Relaxed structures: Fm-3m BaO(100) on Pnma GeS(001)

8 cells of BaO(100) on 3 of GeS(001), with [010] along [100]; the film is strained by −2.1% and −4.7% in the plane and +2.7% along its normal. The learned potential PET-MAD placed the film on the substrate, for up to three pairs of terminations. DFT then relaxed up to 6 Å on each side of the interface, with the rest of the substrate held and the rest of the film rigid, and the same atoms of each slab alone.

The interface (56 Ba, 60 Ge, 56 O and 60 S atoms), relaxed in r2SCAN+rVV10:
232
Lattice="0 10.5188 0 -10.8062 0 0 0 0 56" pbc="T T F"
Ge -8.098 0.469 6.947
Ge -4.496 0.469 6.947
Ge -0.894 0.469 6.947
S -9.899 1.477 8.217
S -6.296 1.477 8.217
S -2.694 1.477 8.217
S -8.102 8.924 8.231
S -4.5 8.924 8.231
S -0.898 8.924 8.231
Ge -9.907 3.919 8.706
Ge -6.305 3.919 8.706
Ge -2.703 3.919 8.706
Ge -9.903 9.251 9.826
Ge -6.301 9.251 9.826
Ge -2.699 9.251 9.826
S -8.106 3.632 10.284
S -4.504 3.632 10.284
S -0.902 3.632 10.284
S -9.904 6.888 10.409
S -6.302 6.888 10.409
S -2.7 6.888 10.409
Ge -8.098 1.262 11.013
Ge -4.496 1.262 11.013
Ge -0.894 1.262 11.013
Ge -8.101 6.58 12.001
Ge -4.499 6.58 12.001
Ge -0.897 6.58 12.001
S -9.898 1.608 12.6
S -6.296 1.608 12.6
S -2.693 1.608 12.6
S -8.105 8.924 12.709
S -4.503 8.924 12.709
S -0.9 8.924 12.709
Ge -9.906 3.96 13.257
Ge -6.304 3.96 13.257
Ge -2.702 3.96 13.257
Ge -9.906 9.219 14.304
Ge -6.304 9.219 14.304
Ge -2.702 9.219 14.304
S -8.105 3.664 14.852
S -4.503 3.664 14.852
S -0.9 3.664 14.852
S -9.906 6.854 14.913
S -6.304 6.854 14.913
S -2.702 6.854 14.913
Ge -8.105 1.299 15.462
Ge -4.503 1.299 15.462
Ge -0.9 1.299 15.462
Ge -8.105 6.559 16.508
Ge -4.503 6.559 16.508
Ge -0.9 6.559 16.508
S -9.906 1.595 17.057
S -6.304 1.595 17.057
S -2.702 1.595 17.057
S -8.105 8.924 17.118
S -4.503 8.924 17.118
S -0.9 8.924 17.118
Ge -9.906 3.96 17.666
Ge -6.304 3.96 17.666
Ge -2.702 3.96 17.666
Ge -9.906 9.219 18.713
Ge -6.304 9.219 18.713
Ge -2.702 9.219 18.713
S -8.105 3.664 19.262
S -4.503 3.664 19.262
S -0.9 3.664 19.262
S -9.906 6.854 19.323
S -6.304 6.854 19.323
S -2.702 6.854 19.323
Ge -8.105 1.299 19.871
Ge -4.503 1.299 19.871
Ge -0.9 1.299 19.871
Ge -8.105 6.559 20.918
Ge -4.503 6.559 20.918
Ge -0.9 6.559 20.918
S -9.906 1.595 21.466
S -6.304 1.595 21.466
S -2.702 1.595 21.466
S -8.105 8.924 21.527
S -4.503 8.924 21.527
S -0.9 8.924 21.527
Ge -9.906 3.96 22.076
Ge -6.304 3.96 22.076
Ge -2.702 3.96 22.076
Ge -9.906 9.219 23.122
Ge -6.304 9.219 23.122
Ge -2.702 9.219 23.122
S -8.106 3.654 23.668
S -4.501 3.656 23.673
S -0.899 3.651 23.668
S -6.287 6.865 23.746
S -2.699 6.864 23.744
S -9.907 6.86 23.768
Ge -8.102 1.296 24.343
Ge -4.498 1.297 24.345
Ge -0.902 1.295 24.35
Ge -8.095 6.503 25.336
Ge -4.493 6.502 25.323
Ge -0.903 6.496 25.339
S -6.303 1.583 25.942
S -2.7 1.585 25.948
S -9.901 1.56 25.957
S -8.098 8.919 25.973
S -4.478 8.901 25.999
S -0.904 8.91 26.017
Ge -9.9 3.902 26.519
Ge -6.277 3.942 26.516
Ge -2.729 3.941 26.532
Ge -9.886 9.058 27.587
Ge -2.692 9.148 27.607
Ge -6.297 9.185 27.551
S -9.889 6.64 27.774
S -6.306 6.754 27.982
S -8.09 3.616 28.136
S -4.507 3.616 28.111
S -2.68 6.715 28.068
S -0.905 3.573 28.151
Ge -8.152 5.772 29.219
Ge -0.81 5.668 29.281
Ge -4.527 5.854 29.327
Ba -6.938 1.88 31.79
Ba -1.506 1.854 31.756
Ba -9.618 9.739 31.944
Ba -4.231 9.765 31.947
Ba -9.631 4.487 32.092
O -1.536 4.469 32.149
Ba -6.91 7.136 32.118
O -9.632 1.847 32.176
O -4.22 1.82 32.199
Ba -4.211 4.415 32.216
O -6.912 4.468 32.199
O -9.636 7.124 32.25
O -4.228 7.114 32.174
Ba -1.542 7.169 32.165
O -6.926 9.807 32.166
O -1.525 9.817 32.184
O -9.626 4.489 34.722
O -9.623 9.731 34.669
O -4.22 9.717 34.692
Ba -9.623 1.826 34.808
Ba -4.221 1.809 34.844
O -4.215 4.482 34.825
O -6.914 7.114 34.766
O -1.529 7.115 34.791
Ba -6.926 9.793 34.807
Ba -1.515 9.802 34.818
O -6.922 1.866 34.907
O -1.519 1.872 34.907
Ba -6.937 4.448 34.875
Ba -1.502 4.447 34.874
Ba -9.618 7.14 34.885
Ba -4.228 7.134 34.898
O -9.624 1.855 37.702
Ba -6.923 1.855 37.702
O -4.221 1.855 37.702
Ba -1.52 1.855 37.702
Ba -9.624 4.485 37.702
O -6.923 4.485 37.702
Ba -4.221 4.485 37.702
O -1.52 4.485 37.702
O -9.624 7.114 37.702
Ba -6.923 7.114 37.702
O -4.221 7.114 37.702
Ba -1.52 7.114 37.702
Ba -9.624 9.744 37.702
O -6.923 9.744 37.702
Ba -4.221 9.744 37.702
O -1.52 9.744 37.702
Ba -9.624 1.855 40.534
O -6.923 1.855 40.534
Ba -4.221 1.855 40.534
O -1.52 1.855 40.534
O -9.624 4.485 40.534
Ba -6.923 4.485 40.534
O -4.221 4.485 40.534
Ba -1.52 4.485 40.534
Ba -9.624 7.114 40.534
O -6.923 7.114 40.534
Ba -4.221 7.114 40.534
O -1.52 7.114 40.534
O -9.624 9.744 40.534
Ba -6.923 9.744 40.534
O -4.221 9.744 40.534
Ba -1.52 9.744 40.534
O -9.624 1.855 43.367
Ba -6.923 1.855 43.367
O -4.221 1.855 43.367
Ba -1.52 1.855 43.367
Ba -9.624 4.485 43.367
O -6.923 4.485 43.367
Ba -4.221 4.485 43.367
O -1.52 4.485 43.367
O -9.624 7.114 43.367
Ba -6.923 7.114 43.367
O -4.221 7.114 43.367
Ba -1.52 7.114 43.367
Ba -9.624 9.744 43.367
O -6.923 9.744 43.367
Ba -4.221 9.744 43.367
O -1.52 9.744 43.367
Ba -9.623 1.855 46.215
Ba -4.22 1.855 46.215
Ba -6.922 4.484 46.215
Ba -1.519 4.484 46.215
Ba -9.623 7.114 46.215
Ba -4.22 7.114 46.215
Ba -6.922 9.744 46.215
Ba -1.519 9.744 46.215
O -6.929 1.856 46.283
O -1.526 1.856 46.283
O -9.631 4.486 46.283
O -4.228 4.486 46.283
O -6.929 7.115 46.283
O -1.526 7.115 46.283
O -9.631 9.745 46.283
O -4.228 9.745 46.283
O -9.626 1.847 48.85
O -4.223 1.847 48.85
O -6.925 4.477 48.85
O -1.522 4.477 48.85
O -9.626 7.106 48.85
O -4.223 7.106 48.85
O -6.925 9.736 48.85
O -1.522 9.736 48.85
Ba -6.922 1.852 49.035
Ba -1.519 1.852 49.035
Ba -9.624 4.482 49.035
Ba -4.221 4.482 49.035
Ba -6.922 7.111 49.035
Ba -1.519 7.111 49.035
Ba -9.624 9.741 49.035
Ba -4.221 9.741 49.035

The strained slab of Fm-3m BaO(100) alone (56 Ba and 56 O atoms), relaxed in r2SCAN+rVV10:
112
Lattice="0 10.5188 0 -10.8062 0 0 0 0 30.24" pbc="T T F"
Ba -6.913 1.834 6.633
Ba -1.508 1.832 6.632
Ba -9.614 4.463 6.634
Ba -4.21 4.463 6.633
Ba -6.912 7.092 6.635
Ba -1.508 7.094 6.632
Ba -9.611 9.722 6.635
Ba -4.212 9.722 6.633
O -9.613 1.833 6.808
O -4.208 1.833 6.807
O -6.909 4.462 6.808
O -1.508 4.463 6.807
O -9.614 7.092 6.808
O -4.208 7.092 6.807
O -6.91 9.723 6.808
O -1.508 9.722 6.808
O -6.913 1.834 9.333
O -1.509 1.834 9.337
O -9.614 4.463 9.335
O -4.211 4.463 9.339
O -6.913 7.093 9.328
O -1.51 7.093 9.336
O -9.613 9.723 9.336
O -4.211 9.723 9.338
Ba -9.613 1.834 9.446
Ba -4.209 1.834 9.445
Ba -6.91 4.464 9.447
Ba -1.509 4.463 9.445
Ba -9.614 7.093 9.447
Ba -4.208 7.093 9.445
Ba -6.91 9.723 9.447
Ba -1.508 9.723 9.446
O -9.611 1.836 12.292
Ba -6.909 1.836 12.292
O -4.208 1.836 12.292
Ba -1.506 1.836 12.292
Ba -9.611 4.466 12.292
O -6.909 4.466 12.292
Ba -4.208 4.466 12.292
O -1.506 4.466 12.292
O -9.611 7.095 12.292
Ba -6.909 7.095 12.292
O -4.208 7.095 12.292
Ba -1.506 7.095 12.292
Ba -9.611 9.725 12.292
O -6.909 9.725 12.292
Ba -4.208 9.725 12.292
O -1.506 9.725 12.292
Ba -9.611 1.836 15.125
O -6.909 1.836 15.125
Ba -4.208 1.836 15.125
O -1.506 1.836 15.125
O -9.611 4.466 15.125
Ba -6.909 4.466 15.125
O -4.208 4.466 15.125
Ba -1.506 4.466 15.125
Ba -9.611 7.095 15.125
O -6.909 7.095 15.125
Ba -4.208 7.095 15.125
O -1.506 7.095 15.125
O -9.611 9.725 15.125
Ba -6.909 9.725 15.125
O -4.208 9.725 15.125
Ba -1.506 9.725 15.125
O -9.611 1.836 17.957
Ba -6.909 1.836 17.957
O -4.208 1.836 17.957
Ba -1.506 1.836 17.957
Ba -9.611 4.466 17.957
O -6.909 4.466 17.957
Ba -4.208 4.466 17.957
O -1.506 4.466 17.957
O -9.611 7.095 17.957
Ba -6.909 7.095 17.957
O -4.208 7.095 17.957
Ba -1.506 7.095 17.957
Ba -9.611 9.725 17.957
O -6.909 9.725 17.957
Ba -4.208 9.725 17.957
O -1.506 9.725 17.957
Ba -9.61 1.836 20.805
Ba -4.207 1.836 20.805
Ba -6.908 4.465 20.805
Ba -1.505 4.465 20.805
Ba -9.61 7.095 20.805
Ba -4.207 7.095 20.805
Ba -6.908 9.725 20.805
Ba -1.505 9.725 20.805
O -6.916 1.837 20.874
O -1.513 1.837 20.874
O -9.617 4.467 20.874
O -4.214 4.467 20.874
O -6.916 7.096 20.874
O -1.513 7.096 20.874
O -9.617 9.726 20.874
O -4.214 9.726 20.874
O -9.613 1.828 23.44
O -4.21 1.828 23.44
O -6.911 4.458 23.44
O -1.508 4.458 23.44
O -9.613 7.087 23.44
O -4.21 7.087 23.44
O -6.911 9.717 23.44
O -1.508 9.717 23.44
Ba -6.909 1.833 23.626
Ba -1.506 1.833 23.626
Ba -9.611 4.463 23.626
Ba -4.207 4.463 23.626
Ba -6.909 7.092 23.626
Ba -1.506 7.092 23.626
Ba -9.611 9.722 23.626
Ba -4.207 9.722 23.626
